Relaxed structures from a DFT study of the hcp Ru(0001) / 7 H atoms per nm² / hcp Ru(0001) junction

They can include metastable forms and reference structures, such as a clean host or a free molecule. Learned potentials proposed many of the starting structures, and made any amorphous part.

The stack (H4Ru90), relaxed in r2SCAN under constraints:
94
Lattice="8.113 0 0 -4.0565 7.0261 0 0 0 33" pbc="T T F"
Ru 0 1.561 6.5
Ru 2.704 1.561 6.5
Ru 5.409 1.561 6.5
Ru -1.352 3.903 6.5
Ru 1.352 3.903 6.5
Ru 4.057 3.903 6.5
Ru -2.704 6.245 6.5
Ru 0 6.245 6.5
Ru 2.704 6.245 6.5
Ru 0 0 8.631
Ru 2.704 0 8.631
Ru 5.409 0 8.631
Ru -1.352 2.342 8.631
Ru 1.352 2.342 8.631
Ru 4.057 2.342 8.631
Ru -2.704 4.684 8.631
Ru 0 4.684 8.631
Ru 2.704 4.684 8.631
Ru -0.001 1.562 10.75
Ru 2.7 1.566 10.746
Ru 5.414 1.563 10.748
Ru -1.351 3.897 10.747
Ru 1.353 3.901 10.747
Ru 4.054 3.904 10.746
Ru -2.712 6.246 10.746
Ru 0.005 6.243 10.746
Ru 2.707 6.245 10.748
Ru 2.678 0.014 12.861
Ru 8.105 0.004 12.907
Ru -1.345 2.338 12.903
Ru 1.346 2.348 12.907
Ru 4.056 2.372 12.885
Ru 0.026 4.66 12.881
Ru 2.705 4.684 12.909
Ru 5.382 4.67 12.885
Ru 1.386 7.016 12.881
H 4.056 0.779 13.968
H -1.352 5.467 13.961
Ru -0.005 1.564 15.05
Ru 2.679 1.588 15.073
Ru 5.437 1.578 15.073
Ru -1.352 3.873 15.076
Ru 1.357 3.901 15.054
Ru 4.05 3.908 15.058
Ru -2.74 6.248 15.074
Ru 0.028 6.223 15.092
Ru 2.71 6.238 15.054
Ru -1.35 2.351 17.196
Ru 1.343 2.379 17.174
Ru 4.062 2.383 17.175
Ru 0.004 4.673 17.201
Ru 2.705 4.685 17.199
Ru 5.403 4.677 17.199
Ru -1.357 7.001 17.161
Ru 1.382 7.013 17.182
Ru 4.029 7.014 17.178
H 1.352 0.783 18.292
H 4.055 0.782 18.285
Ru -1.353 3.903 19.343
Ru 1.351 3.911 19.346
Ru 4.056 3.911 19.346
Ru 2.704 6.237 19.349
Ru -0.026 1.577 19.367
Ru 2.703 1.592 19.393
Ru 5.433 1.578 19.368
Ru -2.714 6.212 19.371
Ru 0.008 6.212 19.37
Ru -1.353 2.346 21.506
Ru 4.058 2.35 21.507
Ru 1.349 2.35 21.507
Ru 0 4.683 21.504
Ru 2.704 4.686 21.504
Ru 5.406 4.683 21.505
Ru -1.353 7.022 21.506
Ru 1.356 7.023 21.504
Ru 4.051 7.023 21.505
Ru -0.001 1.562 23.622
Ru 2.704 1.562 23.622
Ru 5.408 1.562 23.622
Ru -1.353 3.904 23.622
Ru 1.351 3.904 23.622
Ru 4.056 3.904 23.622
Ru -2.705 6.246 23.622
Ru -0.001 6.246 23.622
Ru 2.704 6.246 23.622
Ru -0.001 0.001 25.753
Ru 2.704 0.001 25.753
Ru 5.408 0.001 25.753
Ru -1.353 2.343 25.753
Ru 1.351 2.343 25.753
Ru 4.056 2.343 25.753
Ru -2.705 4.685 25.753
Ru -0.001 4.685 25.753
Ru 2.704 4.685 25.753

The stack (H4Ru90), relaxed in r2SCAN under constraints:
94
Lattice="8.113 0 0 -4.0565 7.0261 0 0 0 33" pbc="T T F"
Ru 0 1.561 6.5
Ru 2.704 1.561 6.5
Ru 5.409 1.561 6.5
Ru -1.352 3.903 6.5
Ru 1.352 3.903 6.5
Ru 4.057 3.903 6.5
Ru -2.704 6.245 6.5
Ru 0 6.245 6.5
Ru 2.704 6.245 6.5
Ru 0 0 8.631
Ru 2.704 0 8.631
Ru 5.409 0 8.631
Ru -1.352 2.342 8.631
Ru 1.352 2.342 8.631
Ru 4.057 2.342 8.631
Ru -2.704 4.684 8.631
Ru 0 4.684 8.631
Ru 2.704 4.684 8.631
Ru 0 1.562 10.748
Ru 2.699 1.564 10.747
Ru 5.413 1.564 10.748
Ru -1.351 3.902 10.749
Ru 1.351 3.902 10.748
Ru 4.056 3.906 10.747
Ru -2.707 6.244 10.747
Ru 0 6.239 10.749
Ru 2.707 6.243 10.749
Ru 0.001 0 12.902
Ru -1.344 2.347 12.9
Ru 1.345 2.346 12.9
Ru 4.056 2.373 12.878
Ru -0.001 4.675 12.9
Ru 2.706 4.684 12.903
Ru 5.407 4.685 12.903
Ru -1.38 7.011 12.878
Ru 1.378 7.011 12.879
H 4.055 0.782 13.956
Ru 0.004 1.563 15.039
Ru -1.354 3.903 15.039
Ru 1.351 3.896 15.04
Ru 4.058 3.91 15.041
Ru -2.711 6.237 15.042
Ru 2.718 6.236 15.037
Ru 2.674 1.577 15.063
Ru 5.434 1.584 15.055
Ru -0.008 6.211 15.055
Ru 1.356 7.025 17.124
Ru 1.349 2.346 17.18
Ru -1.344 2.377 17.164
Ru 4.05 2.38 17.165
Ru -0.025 4.661 17.164
Ru 2.729 4.665 17.162
Ru 5.407 4.686 17.189
Ru -4.026 7.016 17.161
Ru -1.388 7.014 17.165
H 4.057 0.781 18.274
H 6.759 0.781 18.281
H 1.352 5.465 18.282
Ru -1.36 3.908 19.344
Ru 4.062 3.908 19.343
Ru -2.705 6.239 19.343
Ru 0.024 1.576 19.362
Ru 2.678 1.576 19.361
Ru 5.408 1.6 19.391
Ru 1.352 3.875 19.362
Ru -0.034 6.227 19.39
Ru 2.737 6.227 19.391
Ru 5.408 0.001 21.51
Ru 1.351 2.343 21.508
Ru -1.351 2.35 21.507
Ru 4.054 2.35 21.507
Ru -2.706 4.685 21.503
Ru -0.007 4.68 21.507
Ru 2.709 4.68 21.508
Ru -4.05 7.024 21.508
Ru -1.36 7.025 21.507
Ru -0.001 1.562 23.623
Ru 2.703 1.562 23.623
Ru 5.408 1.562 23.623
Ru -1.353 3.904 23.623
Ru 1.351 3.904 23.623
Ru 4.056 3.904 23.623
Ru -2.705 6.247 23.623
Ru -0.001 6.247 23.623
Ru 2.703 6.247 23.623
Ru -0.001 0.001 25.754
Ru 2.703 0.001 25.754
Ru 5.408 0.001 25.754
Ru -1.353 2.343 25.754
Ru 1.351 2.343 25.754
Ru 4.056 2.343 25.754
Ru -2.705 4.685 25.754
Ru -0.001 4.685 25.754
Ru 2.703 4.685 25.754

The stack (H4Ru90), relaxed in r2SCAN under constraints:
94
Lattice="8.113 0 0 -4.0565 7.0261 0 0 0 33" pbc="T T F"
Ru 0 1.561 6.5
Ru 2.704 1.561 6.5
Ru 5.409 1.561 6.5
Ru -1.352 3.903 6.5
Ru 1.352 3.903 6.5
Ru 4.057 3.903 6.5
Ru -2.704 6.245 6.5
Ru 0 6.245 6.5
Ru 2.704 6.245 6.5
Ru 0 0 8.631
Ru 2.704 0 8.631
Ru 5.409 0 8.631
Ru -1.352 2.342 8.631
Ru 1.352 2.342 8.631
Ru 4.057 2.342 8.631
Ru -2.704 4.684 8.631
Ru 0 4.684 8.631
Ru 2.704 4.684 8.631
Ru -0.001 1.559 10.748
Ru 2.703 1.555 10.747
Ru 5.411 1.562 10.747
Ru -1.355 3.903 10.748
Ru 1.348 3.901 10.746
Ru 4.064 3.904 10.745
Ru -2.703 6.246 10.749
Ru -0.006 6.247 10.748
Ru 2.709 6.251 10.746
Ru 0.007 0.004 12.906
Ru 5.408 0.03 12.886
Ru -1.353 2.343 12.909
Ru 1.326 2.319 12.88
Ru 4.082 2.328 12.885
Ru -2.698 4.688 12.907
Ru -0.034 4.673 12.882
Ru 2.731 4.699 12.86
Ru -1.36 7.023 12.903
H 2.703 3.127 13.964
H 1.353 5.462 13.967
Ru 2.703 1.533 15.076
Ru -0.001 1.558 15.053
Ru 5.411 1.569 15.054
Ru -1.361 3.9 15.054
Ru 1.327 3.882 15.096
Ru 4.09 3.91 15.079
Ru -2.702 6.244 15.052
Ru -0.032 6.259 15.07
Ru 2.734 6.264 15.073
Ru 2.696 0.003 17.199
Ru 5.384 0.021 17.156
Ru 1.355 2.334 17.199
Ru 4.055 2.346 17.2
Ru -1.354 2.371 17.176
Ru -2.702 4.686 17.201
Ru -0.032 4.671 17.183
Ru 2.734 4.666 17.18
Ru -4.023 7.02 17.174
H 6.76 0.778 18.289
H 1.352 5.468 18.286
Ru 2.703 1.561 19.343
Ru -1.36 3.907 19.349
Ru 4.063 3.899 19.346
Ru -2.698 6.242 19.346
Ru 0.025 1.576 19.368
Ru 5.382 1.585 19.372
Ru 1.352 3.874 19.367
Ru 2.73 6.231 19.393
Ru -0.034 6.257 19.371
Ru 0.007 0 21.508
Ru 2.701 0.001 21.505
Ru 5.404 0.003 21.507
Ru -1.354 2.349 21.506
Ru 1.354 2.342 21.506
Ru 4.054 2.345 21.505
Ru -2.704 4.684 21.503
Ru -0.007 4.683 21.504
Ru 2.708 4.679 21.506
Ru -0.001 1.562 23.622
Ru 2.704 1.562 23.622
Ru 5.408 1.562 23.622
Ru -1.353 3.904 23.622
Ru 1.351 3.904 23.622
Ru 4.056 3.904 23.622
Ru -2.705 6.246 23.622
Ru -0.001 6.246 23.622
Ru 2.704 6.246 23.622
Ru -0.001 0.001 25.753
Ru 2.704 0.001 25.753
Ru 5.408 0.001 25.753
Ru -1.353 2.343 25.753
Ru 1.351 2.343 25.753
Ru 4.056 2.343 25.753
Ru -2.705 4.685 25.753
Ru -0.001 4.685 25.753
Ru 2.704 4.685 25.753

The stack (H4Ru90), relaxed in r2SCAN under constraints:
94
Lattice="8.113 0 0 -4.0565 7.0261 0 0 0 33" pbc="T T F"
Ru 0 1.561 6.5
Ru 2.704 1.561 6.5
Ru 5.409 1.561 6.5
Ru -1.352 3.903 6.5
Ru 1.352 3.903 6.5
Ru 4.057 3.903 6.5
Ru -2.704 6.245 6.5
Ru 0 6.245 6.5
Ru 2.704 6.245 6.5
Ru 0 0 8.631
Ru 2.704 0 8.631
Ru 5.409 0 8.631
Ru -1.352 2.342 8.631
Ru 1.352 2.342 8.631
Ru 4.057 2.342 8.631
Ru -2.704 4.684 8.631
Ru 0 4.684 8.631
Ru 2.704 4.684 8.631
Ru -0.007 1.565 10.744
Ru 2.71 1.559 10.746
Ru 5.41 1.561 10.749
Ru -1.351 3.903 10.749
Ru 1.345 3.907 10.743
Ru 4.061 3.9 10.746
Ru -2.699 6.242 10.746
Ru 0.001 6.245 10.749
Ru 2.697 6.249 10.744
Ru 5.401 0.003 12.914
Ru 8.088 0.014 12.868
Ru 4.089 2.323 12.884
Ru 6.755 2.347 12.914
Ru 1.327 2.357 12.867
Ru -2.671 4.665 12.884
Ru -0.006 4.688 12.913
Ru 2.678 4.698 12.867
Ru -1.319 7.007 12.884
H 1.353 0.781 13.973
H 2.704 3.124 13.977
H 4.057 5.465 13.973
Ru 2.728 1.549 15.111
Ru -0.029 1.582 15.092
Ru 5.41 1.56 15.065
Ru -1.348 3.903 15.067
Ru 1.32 3.921 15.097
Ru 4.079 3.889 15.111
Ru -2.678 6.23 15.108
Ru 0.002 6.241 15.067
Ru 2.671 6.258 15.093
Ru 4.055 2.345 17.217
Ru -1.356 2.375 17.19
Ru 1.352 2.352 17.215
Ru -2.699 4.683 17.22
Ru -0.004 4.688 17.213
Ru 2.698 4.682 17.215
Ru -4.037 7.017 17.195
Ru -1.347 7.024 17.219
Ru 1.323 7.016 17.19
H 6.758 0.783 18.302
Ru 0.023 1.578 19.377
Ru 2.703 1.563 19.351
Ru 5.381 1.577 19.376
Ru -1.353 3.912 19.354
Ru 1.35 3.905 19.351
Ru 4.054 3.904 19.351
Ru -2.699 6.242 19.354
Ru -0.008 6.242 19.354
Ru 2.701 6.217 19.376
Ru 2.703 0 21.504
Ru -1.354 2.349 21.508
Ru 1.353 2.345 21.506
Ru 4.052 2.345 21.506
Ru -2.705 4.687 21.504
Ru -0.003 4.687 21.506
Ru 2.702 4.683 21.506
Ru -4.054 7.025 21.507
Ru 1.346 7.025 21.508
Ru -0.002 1.563 23.623
Ru 2.702 1.563 23.623
Ru 5.407 1.563 23.623
Ru -1.354 3.905 23.623
Ru 1.35 3.905 23.623
Ru 4.055 3.905 23.623
Ru -2.706 6.247 23.623
Ru -0.002 6.247 23.623
Ru 2.703 6.247 23.623
Ru 2.702 0.001 25.754
Ru 5.407 0.001 25.754
Ru 8.111 0.001 25.754
Ru 1.35 2.343 25.754
Ru 4.055 2.343 25.754
Ru 6.759 2.343 25.754
Ru -0.002 4.685 25.754
Ru 2.703 4.685 25.754
Ru 5.407 4.685 25.754

The stack (H4Ru90), relaxed in r2SCAN under constraints:
94
Lattice="8.113 0 0 -4.0565 7.0261 0 0 0 33" pbc="T T F"
Ru 0 1.561 6.5
Ru 2.704 1.561 6.5
Ru 5.409 1.561 6.5
Ru -1.352 3.903 6.5
Ru 1.352 3.903 6.5
Ru 4.057 3.903 6.5
Ru -2.704 6.245 6.5
Ru 0 6.245 6.5
Ru 2.704 6.245 6.5
Ru 0 0 8.631
Ru 2.704 0 8.631
Ru 5.409 0 8.631
Ru -1.352 2.342 8.631
Ru 1.352 2.342 8.631
Ru 4.057 2.342 8.631
Ru -2.704 4.684 8.631
Ru 0 4.684 8.631
Ru 2.704 4.684 8.631
Ru -0.007 1.557 10.743
Ru 2.711 1.557 10.743
Ru 5.409 1.56 10.747
Ru -1.358 3.907 10.749
Ru 1.352 3.912 10.744
Ru 4.062 3.907 10.749
Ru -2.704 6.24 10.748
Ru 0.001 6.246 10.747
Ru 2.703 6.246 10.747
Ru 1.352 2.342 12.842
Ru 5.408 0.002 12.916
Ru 4.088 2.331 12.888
Ru 6.729 2.331 12.888
Ru -2.705 4.685 12.906
Ru -0.008 4.717 12.889
Ru 2.712 4.717 12.889
Ru -1.327 7.005 12.888
Ru 4.031 7.005 12.888
H 1.352 0.783 13.982
H -0.001 3.122 13.978
H 2.705 3.122 13.978
Ru -0.032 1.542 15.116
Ru 2.736 1.542 15.116
Ru 5.408 1.557 15.07
Ru -1.379 3.915 15.086
Ru 1.352 3.935 15.111
Ru 4.083 3.915 15.086
Ru -2.705 6.219 15.087
Ru 0.002 6.251 15.068
Ru 2.702 6.251 15.068
Ru 0.001 0.001 17.215
Ru 2.702 0.001 17.215
Ru 5.408 0.031 17.187
Ru 1.352 2.336 17.218
Ru 4.063 2.343 17.217
Ru 6.753 2.343 17.217
Ru -2.705 4.686 17.217
Ru -0.028 4.679 17.194
Ru 2.732 4.679 17.194
H 1.352 5.466 18.301
Ru -0.001 1.56 19.351
Ru 2.704 1.56 19.351
Ru 5.408 1.569 19.354
Ru -1.36 3.9 19.354
Ru 1.352 3.875 19.375
Ru 4.064 3.9 19.354
Ru -2.705 6.246 19.351
Ru -0.026 6.261 19.376
Ru 2.729 6.261 19.376
Ru 0.002 0.003 21.507
Ru 2.701 0.003 21.507
Ru 5.408 0.006 21.508
Ru 1.352 2.34 21.505
Ru 4.057 2.344 21.505
Ru 6.759 2.344 21.505
Ru -0.005 4.682 21.507
Ru 2.708 4.682 21.507
Ru 5.408 4.683 21.505
Ru -0.001 1.562 23.623
Ru 2.704 1.562 23.623
Ru 5.408 1.562 23.623
Ru -1.353 3.904 23.623
Ru 1.351 3.904 23.623
Ru 4.056 3.904 23.623
Ru -2.705 6.246 23.623
Ru -0.001 6.246 23.623
Ru 2.704 6.246 23.623
Ru -0.001 0.001 25.754
Ru 2.704 0.001 25.754
Ru 5.408 0.001 25.754
Ru -1.353 2.343 25.754
Ru 1.351 2.343 25.754
Ru 4.056 2.343 25.754
Ru -2.705 4.685 25.754
Ru -0.001 4.685 25.754
Ru 2.704 4.685 25.754

The stack (H4Ru90), relaxed in r2SCAN under constraints:
94
Lattice="8.113 0 0 -4.0565 7.0261 0 0 0 33" pbc="T T F"
Ru 0 1.561 6.5
Ru 2.704 1.561 6.5
Ru 5.409 1.561 6.5
Ru -1.352 3.903 6.5
Ru 1.352 3.903 6.5
Ru 4.057 3.903 6.5
Ru -2.704 6.245 6.5
Ru 0 6.245 6.5
Ru 2.704 6.245 6.5
Ru 0 0 8.631
Ru 2.704 0 8.631
Ru 5.409 0 8.631
Ru -1.352 2.342 8.631
Ru 1.352 2.342 8.631
Ru 4.057 2.342 8.631
Ru -2.704 4.684 8.631
Ru 0 4.684 8.631
Ru 2.704 4.684 8.631
Ru -0.004 1.559 10.747
Ru 2.704 1.559 10.746
Ru 5.413 1.559 10.748
Ru -1.353 3.899 10.749
Ru 1.35 3.905 10.746
Ru 4.059 3.905 10.746
Ru -2.708 6.248 10.748
Ru 0.004 6.247 10.749
Ru 2.704 6.25 10.748
Ru 2.704 0.023 12.881
Ru 5.417 0.006 12.906
Ru 8.105 0.005 12.906
Ru 1.326 2.327 12.884
Ru 4.082 2.327 12.884
Ru 6.761 2.334 12.906
Ru 0.018 4.673 12.881
Ru 2.705 4.715 12.885
Ru 5.389 4.673 12.881
H 2.705 3.123 13.945
H -1.353 5.464 13.971
Ru 2.703 1.542 15.078
Ru -0.007 1.555 15.057
Ru 5.416 1.559 15.055
Ru -1.355 3.868 15.072
Ru 1.336 3.906 15.074
Ru 4.075 3.91 15.076
Ru -2.734 6.263 15.074
Ru 0.025 6.265 15.07
Ru 2.708 6.256 15.054
Ru -0.004 0.012 17.194
Ru 2.697 0.037 17.179
Ru 5.419 0.037 17.174
Ru 1.349 2.335 17.199
Ru 4.059 2.342 17.202
Ru 6.76 2.333 17.198
Ru 0.001 4.656 17.16
Ru 2.728 4.675 17.179
Ru 5.382 4.67 17.182
H -1.352 5.466 18.297
H 1.35 5.467 18.292
Ru 0 1.561 19.344
Ru 2.703 1.569 19.346
Ru 5.409 1.57 19.347
Ru 4.056 3.896 19.349
Ru -1.36 3.869 19.371
Ru 1.359 3.87 19.371
Ru -2.731 6.262 19.368
Ru 0 6.276 19.392
Ru 2.729 6.261 19.369
Ru -0.001 0.004 21.507
Ru 2.701 0.008 21.507
Ru 5.411 0.008 21.507
Ru 1.353 2.341 21.505
Ru 4.055 2.345 21.503
Ru 6.759 2.341 21.506
Ru -0.001 4.68 21.507
Ru 2.708 4.681 21.505
Ru 5.404 4.681 21.505
Ru -0.001 1.562 23.622
Ru 2.703 1.562 23.622
Ru 5.408 1.562 23.622
Ru -1.353 3.904 23.622
Ru 1.351 3.904 23.622
Ru 4.056 3.904 23.622
Ru -2.705 6.246 23.622
Ru -0.001 6.246 23.622
Ru 2.703 6.246 23.622
Ru -0.001 0.001 25.753
Ru 2.703 0.001 25.753
Ru 5.408 0.001 25.753
Ru -1.353 2.343 25.753
Ru 1.351 2.343 25.753
Ru 4.056 2.343 25.753
Ru -2.705 4.685 25.753
Ru -0.001 4.685 25.753
Ru 2.703 4.685 25.753

The stack (H4Ru90), relaxed in r2SCAN under constraints:
94
Lattice="8.113 0 0 -4.0565 7.0261 0 0 0 33" pbc="T T F"
Ru 0 1.561 6.5
Ru 2.704 1.561 6.5
Ru 5.409 1.561 6.5
Ru -1.352 3.903 6.5
Ru 1.352 3.903 6.5
Ru 4.057 3.903 6.5
Ru -2.704 6.245 6.5
Ru 0 6.245 6.5
Ru 2.704 6.245 6.5
Ru 0 0 8.631
Ru 2.704 0 8.631
Ru 5.409 0 8.631
Ru -1.352 2.342 8.631
Ru 1.352 2.342 8.631
Ru 4.057 2.342 8.631
Ru -2.704 4.684 8.631
Ru 0 4.684 8.631
Ru 2.704 4.684 8.631
Ru 0.002 1.564 10.746
Ru 2.699 1.56 10.746
Ru 5.411 1.566 10.744
Ru -1.351 3.907 10.749
Ru 1.347 3.905 10.749
Ru 4.06 3.908 10.746
Ru -2.703 6.243 10.746
Ru -0.004 6.238 10.747
Ru 2.707 6.241 10.745
Ru 1.326 2.336 12.883
Ru -1.345 2.376 12.888
Ru 4.075 2.362 12.863
Ru -2.698 4.689 12.913
Ru -0.009 4.681 12.91
Ru 2.706 4.705 12.888
Ru -4.032 7.012 12.891
Ru -1.378 7.003 12.888
Ru 1.351 6.998 12.867
H 4.057 0.785 13.974
H 6.759 0.782 13.97
H 2.706 3.121 13.978
Ru 2.679 1.545 15.112
Ru 0.018 1.57 15.093
Ru 5.416 1.589 15.114
Ru -1.354 3.909 15.067
Ru 1.327 3.912 15.085
Ru 4.084 3.923 15.091
Ru -2.704 6.238 15.072
Ru -0.012 6.215 15.088
Ru 2.715 6.222 15.093
Ru 0.009 0.003 17.211
Ru 5.409 0.026 17.196
Ru -1.35 2.35 17.217
Ru 1.347 2.337 17.216
Ru 4.058 2.348 17.22
Ru -2.702 4.688 17.212
Ru -0.029 4.671 17.192
Ru 2.73 4.674 17.194
Ru -1.363 7.025 17.214
H 1.351 5.463 18.306
Ru 0.001 1.56 19.351
Ru 2.702 1.56 19.351
Ru 5.409 1.57 19.354
Ru -1.361 3.9 19.353
Ru 1.351 3.874 19.374
Ru 4.064 3.9 19.353
Ru -2.706 6.246 19.351
Ru -0.027 6.26 19.376
Ru 2.731 6.26 19.376
Ru 0.002 0.002 21.508
Ru 2.701 0.002 21.507
Ru 5.408 0.006 21.506
Ru 1.351 2.34 21.506
Ru 4.057 2.344 21.503
Ru 6.759 2.343 21.505
Ru -2.705 4.684 21.506
Ru -0.006 4.682 21.507
Ru 2.709 4.682 21.506
Ru -0.001 1.562 23.623
Ru 2.704 1.562 23.623
Ru 5.408 1.562 23.623
Ru -1.353 3.904 23.623
Ru 1.351 3.904 23.623
Ru 4.056 3.904 23.623
Ru -2.705 6.246 23.623
Ru -0.001 6.246 23.623
Ru 2.704 6.246 23.623
Ru -0.001 0.001 25.754
Ru 2.704 0.001 25.754
Ru 5.408 0.001 25.754
Ru -1.353 2.343 25.754
Ru 1.351 2.343 25.754
Ru 4.056 2.343 25.754
Ru -2.705 4.685 25.754
Ru -0.001 4.685 25.754
Ru 2.704 4.685 25.754

The stack (H4Ru90), relaxed in r2SCAN under constraints:
94
Lattice="8.113 0 0 -4.0565 7.0261 0 0 0 33" pbc="T T F"
Ru 0 1.561 6.5
Ru 2.704 1.561 6.5
Ru 5.409 1.561 6.5
Ru -1.352 3.903 6.5
Ru 1.352 3.903 6.5
Ru 4.057 3.903 6.5
Ru -2.704 6.245 6.5
Ru 0 6.245 6.5
Ru 2.704 6.245 6.5
Ru 0 0 8.631
Ru 2.704 0 8.631
Ru 5.409 0 8.631
Ru -1.352 2.342 8.631
Ru 1.352 2.342 8.631
Ru 4.057 2.342 8.631
Ru -2.704 4.684 8.631
Ru 0 4.684 8.631
Ru 2.704 4.684 8.631
Ru -0.001 1.563 10.747
Ru 2.705 1.563 10.747
Ru 5.409 1.56 10.749
Ru -1.35 3.896 10.745
Ru 1.352 3.901 10.747
Ru 4.054 3.896 10.745
Ru 0.005 6.249 10.748
Ru 2.699 6.249 10.748
Ru -2.704 6.251 10.746
Ru -0.008 0.034 12.881
Ru 2.712 0.034 12.882
Ru 5.408 0.009 12.904
Ru 1.352 2.343 12.909
Ru 4.055 2.335 12.906
Ru 6.762 2.335 12.906
Ru 0.024 4.668 12.886
Ru 2.68 4.668 12.885
Ru 5.408 4.654 12.86
H -1.354 5.463 13.959
H 4.058 5.463 13.959
Ru -0.004 1.569 15.053
Ru 2.707 1.569 15.053
Ru 5.408 1.564 15.052
Ru -1.35 3.867 15.078
Ru 1.352 3.893 15.055
Ru 4.053 3.867 15.078
Ru -2.705 6.269 15.096
Ru 0.023 6.26 15.071
Ru 2.681 6.26 15.071
Ru 5.408 0.033 17.179
Ru 4.062 2.346 17.198
Ru 6.754 2.346 17.198
Ru 1.352 2.366 17.172
Ru -0.022 4.668 17.18
Ru 2.725 4.668 17.18
Ru 5.408 4.673 17.202
Ru -1.331 7.025 17.178
Ru 4.034 7.025 17.178
H 1.352 0.782 18.297
H 1.352 5.467 18.288
Ru 5.408 1.571 19.346
Ru -1.361 3.899 19.346
Ru 4.064 3.899 19.346
Ru -0.026 1.578 19.369
Ru 2.729 1.578 19.369
Ru 1.352 3.882 19.372
Ru -2.705 6.217 19.368
Ru -0.019 6.257 19.372
Ru 2.722 6.258 19.372
Ru 2.706 0 21.506
Ru 5.408 0.005 21.505
Ru 8.11 0 21.506
Ru 1.351 2.346 21.508
Ru 4.059 2.345 21.505
Ru 6.757 2.345 21.505
Ru -0.004 4.683 21.505
Ru 2.707 4.683 21.505
Ru 5.408 4.681 21.504
Ru -0.001 1.562 23.622
Ru 2.704 1.562 23.622
Ru 5.408 1.562 23.622
Ru -1.353 3.905 23.622
Ru 1.351 3.905 23.622
Ru 4.056 3.905 23.622
Ru -2.705 6.247 23.622
Ru -0.001 6.247 23.622
Ru 2.704 6.247 23.622
Ru -0.001 0.001 25.753
Ru 2.704 0.001 25.753
Ru 5.408 0.001 25.753
Ru -1.353 2.343 25.753
Ru 1.351 2.343 25.753
Ru 4.056 2.343 25.753
Ru -2.705 4.685 25.753
Ru -0.001 4.685 25.753
Ru 2.704 4.685 25.753

The stack (H4Ru90), relaxed in r2SCAN under constraints:
94
Lattice="8.113 0 0 -4.0565 7.0261 0 0 0 33" pbc="T T F"
Ru 0 1.561 6.5
Ru 2.704 1.561 6.5
Ru 5.409 1.561 6.5
Ru -1.352 3.903 6.5
Ru 1.352 3.903 6.5
Ru 4.057 3.903 6.5
Ru -2.704 6.245 6.5
Ru 0 6.245 6.5
Ru 2.704 6.245 6.5
Ru 0 0 8.631
Ru 2.704 0 8.631
Ru 5.409 0 8.631
Ru -1.352 2.342 8.631
Ru 1.352 2.342 8.631
Ru 4.057 2.342 8.631
Ru -2.704 4.684 8.631
Ru 0 4.684 8.631
Ru 2.704 4.684 8.631
Ru -0.002 1.56 10.749
Ru 2.704 1.563 10.748
Ru 5.411 1.56 10.75
Ru -1.353 3.897 10.75
Ru 1.355 3.902 10.749
Ru 4.054 3.901 10.749
Ru -2.709 6.248 10.749
Ru 0.005 6.248 10.75
Ru 2.704 6.247 10.75
Ru 2.704 0.027 12.876
Ru 5.417 0.006 12.901
Ru 8.104 0.006 12.9
Ru 1.348 2.339 12.901
Ru 4.06 2.34 12.902
Ru 6.761 2.332 12.901
Ru 0.023 4.67 12.877
Ru 2.705 4.689 12.902
Ru 5.384 4.671 12.877
H -1.353 5.464 13.965
Ru 2.703 1.54 15.025
Ru -0.007 1.555 15.046
Ru 5.417 1.558 15.044
Ru 1.336 3.907 15.022
Ru 4.075 3.91 15.024
Ru 2.708 6.256 15.043
Ru -1.356 3.867 15.065
Ru -2.733 6.261 15.069
Ru 0.025 6.263 15.065
H 2.7 3.115 16.125
Ru -0.004 0.012 17.189
Ru 2.697 0.031 17.172
Ru 5.42 0.036 17.169
Ru 1.327 2.321 17.216
Ru 4.081 2.33 17.219
Ru 6.76 2.332 17.193
Ru -0.003 4.658 17.153
Ru 2.731 4.701 17.194
Ru 5.387 4.672 17.176
H -1.35 5.465 18.281
H 1.343 5.466 18.289
Ru -0.003 1.559 19.346
Ru 2.703 1.563 19.349
Ru 5.412 1.567 19.349
Ru -1.36 3.87 19.371
Ru 1.356 3.872 19.375
Ru 4.061 3.898 19.353
Ru -2.729 6.26 19.368
Ru -0.001 6.274 19.393
Ru 2.729 6.263 19.37
Ru -0.001 0.003 21.506
Ru 2.701 0.007 21.507
Ru 5.411 0.007 21.507
Ru 1.353 2.34 21.506
Ru 4.056 2.344 21.503
Ru 6.759 2.34 21.505
Ru -0.001 4.679 21.507
Ru 2.708 4.68 21.505
Ru 5.404 4.681 21.505
Ru -0.001 1.562 23.623
Ru 2.704 1.562 23.623
Ru 5.408 1.562 23.623
Ru -1.353 3.904 23.623
Ru 1.351 3.904 23.623
Ru 4.056 3.904 23.623
Ru -2.705 6.246 23.623
Ru -0.001 6.246 23.623
Ru 2.704 6.246 23.623
Ru -0.001 0 25.754
Ru 2.704 0 25.754
Ru 5.408 0 25.754
Ru -1.353 2.342 25.754
Ru 1.351 2.342 25.754
Ru 4.056 2.342 25.754
Ru -2.705 4.684 25.754
Ru -0.001 4.684 25.754
Ru 2.704 4.684 25.754
